Relaxed surfaces of AgCuP4 (P-1)

Miller indices refer to the conventional cell with roughly a = 6.0 Å, b = 5.0 Å, c = 7.7 Å, alpha = 91.4°, beta = 113.1°, gamma = 84.9°. A slab's termination, or an adsorbate's site, needn't be the most stable one. Unless it was free, the lattice is the bulk crystal's, which may come from another functional.

A (100) slab (4 Ag, 4 Cu and 16 P atoms), relaxed in r2SCAN:
24
Lattice="4.9264 0 0 0.1178 7.7044 0 0 0 23.9294" pbc="T T F"
Ag 2.265 2.448 7.399
Cu 4.947 6.268 7.675
P 3.532 4.51 7.836
P 3.729 0.505 7.893
P 0.367 1.765 8.744
P 1.885 5.691 8.708
P 4.316 3.557 9.672
P 2.971 7.339 9.741
P 0.957 4.857 10.522
P 1.165 0.81 10.555
Cu 4.666 6.764 11.143
Ag 2.577 2.704 11.236
Ag 2.468 5 12.694
Cu 0.378 0.94 12.786
P 4.087 2.847 13.408
P 3.879 6.894 13.374
P 2.073 0.365 14.188
P 0.728 4.148 14.258
P 3.159 2.013 15.221
P 4.677 5.94 15.186
P 1.315 7.199 16.036
P 1.512 3.195 16.093
Cu 0.097 1.437 16.255
Ag 2.779 5.256 16.53

A (111) slab (8 Ag, 8 Cu and 32 P atoms), relaxed in r2SCAN:
48
Lattice="7.5366 0 0 0.6978 9.1823 0 0 0 24.7859" pbc="T T F"
P 5.447 0.403 7.216
P 1.468 1.338 7.187
P 0.56 6.577 7.277
P 6.444 3.512 7.401
Cu 2.263 3.371 7.991
P 6.366 7.63 8.132
Ag 2.305 8.211 8.093
P 7.087 1.526 8.217
Ag 4.317 6.208 8.171
Cu 3.542 1.221 8.252
P 4.489 3.731 8.436
P 0.471 4.706 8.445
P 3.144 7.074 10.294
P 6.769 7.919 10.297
P 3.502 0.964 10.51
Cu 6.897 1.061 10.458
P 5.009 4.039 10.545
Ag 1.292 3.551 10.711
Ag 6.98 5.533 10.869
P 3.182 5.097 11.27
Cu 1.33 8.15 11.281
P 4.811 8.153 11.275
P 1.505 1.211 11.428
P 5.099 2.073 11.532
P 7.666 4.632 13.254
P 3.723 5.494 13.358
P 2.046 1.607 13.515
P 1.114 7.734 13.511
Cu 4.596 7.737 13.505
Ag 5.784 1.172 13.917
Ag 3.936 3.154 14.075
P 0.218 2.665 14.241
Cu 5.867 5.644 14.328
P 1.726 5.741 14.276
P 6.693 7.968 14.489
P 2.782 8.813 14.492
P 4.757 1.998 16.341
P 0.739 2.974 16.35
Cu 1.686 5.483 16.534
Ag 0.911 0.497 16.615
P 5.678 5.179 16.569
Ag 3.621 7.675 16.692
P 7.096 8.256 16.654
Cu 2.965 3.333 16.794
P 6.32 3.192 17.384
P 4.668 0.128 17.509
P 3.759 5.366 17.599
P 7.318 6.301 17.57
